Relaxed structures from a DFT study of gaseous Ga(SH)3; name: tris(sulfanyl)gallium

They can include metastable forms and fragments. An ion may have rearranged or come apart. Learned potentials proposed many of the starting structures.

The neutral form of Ga(SH)3 (1 Ga, 3 H and 3 S atoms, singlet), relaxed in ωB97X-D3(BJ):
7
pbc="F F F"
Ga 0.005 0 -0.011
S 1.041 1.835 0.563
H 2.105 1.193 1.064
S 0.939 -1.94 0.352
H -0.096 -2.637 -0.137
S -1.967 0.105 -0.943
H -2.028 1.443 -0.888

The cation of Ga(SH)3 (1 Ga, 3 H and 3 S atoms, charge +1, doublet), relaxed in ωB97X-D3(BJ):
7
pbc="F F F"
Ga 0.219 0.38 -0.035
S 1.694 1.867 0.304
H 2.361 1.103 1.188
S -0.395 -1.68 0.62
H 0.175 -2.262 -0.452
S -1.613 0.126 -1.315
H -2.441 0.466 -0.31

The anion of Ga(SH)3 (1 Ga, 3 H and 3 S atoms, charge -1, doublet), relaxed in ωB97X-D3(BJ):
7
pbc="F F F"
Ga 0.194 0.02 -0.401
S 0.996 1.654 1.031
H 2.279 1.307 0.862
S 0.552 -2.014 0.646
H 0.089 -2.733 -0.385
S -2.1 0.313 -0.529
H -2.01 1.454 -1.223
